Relaxed structures: Si/Si0.8125Ge0.1875 on Ge(001)

Each layer is strained to the substrate's lattice, and an alloy is one quasirandom cell.

A superlattice of the two layers (Ge9Si87), relaxed in r2SCAN:
96
Lattice="7.9903 0 0 0 7.9903 0 0 0 31.7786" pbc="T T T"
Si 0.011 3.997 0.669
Si 3.984 3.997 0.662
Si 0 7.987 0.669
Si 3.995 7.987 0.662
Si 5.991 0 1.98
Si 1.999 4 1.992
Si 5.991 3.994 1.971
Si 1.999 7.985 1.982
Si 1.998 1.996 3.296
Si 5.992 1.999 3.293
Si 1.998 5.994 3.304
Si 5.992 5.991 3.292
Si -0.001 1.997 4.609
Si 3.996 1.997 4.611
Si 3.997 5.993 4.613
Si 7.988 5.993 4.612
Si 3.996 0 5.927
Si 7.989 0 5.926
Si -0.001 3.994 5.926
Si 3.996 3.994 5.927
Si 1.997 0 7.242
Si 5.993 0 7.243
Si 1.997 3.995 7.242
Si 5.993 3.995 7.243
Si 1.997 1.998 8.558
Si 5.993 1.997 8.558
Si 1.997 5.992 8.558
Si 5.993 5.993 8.558
Si 0 1.998 9.874
Si 3.995 1.998 9.873
Si 0 5.993 9.874
Si 3.995 5.993 9.874
Si 0.001 0.001 11.19
Si 3.994 0.001 11.19
Si 3.997 3.995 11.19
Si 7.988 3.995 11.19
Si 1.998 0.002 12.509
Si 5.993 0.001 12.503
Si 1.998 3.993 12.5
Si 5.993 3.995 12.512
Si 1.999 2.003 13.825
Si 5.992 1.992 13.825
Si 1.999 5.988 13.814
Si 5.992 5.999 13.824
Si 0 1.998 15.141
Si 3.995 1.998 15.141
Si 0.006 5.993 15.133
Si 3.989 5.993 15.133
Si 4.015 4.001 16.447
Si 3.966 7.987 16.448
Si 7.97 4 16.45
Si 0.03 7.987 16.451
Si 2.001 -0.001 17.802
Ge 2 3.996 17.801
Si 5.99 4.02 17.776
Ge 5.99 7.966 17.775
Si 1.999 1.973 19.149
Ge 5.992 2.024 19.148
Si 1.999 6.017 19.146
Si 5.992 5.968 19.136
Si 7.986 5.992 20.45
Si 0.026 1.997 20.48
Si 3.97 1.997 20.49
Si 4 5.992 20.46
Si 0.005 4.003 21.776
Si 3.991 4.003 21.792
Si 3.999 7.982 21.792
Si 7.987 7.982 21.775
Si 6.002 -0.001 23.106
Si 1.989 4.025 23.09
Si 6.002 3.996 23.106
Si 1.989 7.961 23.09
Ge 1.97 2.002 24.424
Si 6.02 1.993 24.424
Si 1.971 5.989 24.422
Si 6.018 5.997 24.422
Ge 4.023 1.998 25.794
Si 7.964 1.998 25.791
Si 0.002 5.993 25.763
Ge 3.992 5.993 25.766
Si 4.02 4.004 27.136
Si 7.964 4.003 27.092
Si 0.023 7.983 27.092
Si 3.972 7.983 27.136
Si 6 4.027 28.444
Ge 6.001 7.958 28.444
Ge 1.989 3.995 28.456
Si 1.989 7.989 28.456
Si 1.991 1.973 29.802
Ge 5.998 2.024 29.805
Si 1.991 6.017 29.801
Si 5.999 5.968 29.812
Si 0.026 1.997 31.145
Si 3.969 1.997 31.134
Si 0.003 5.992 31.126
Si 3.992 5.992 31.115
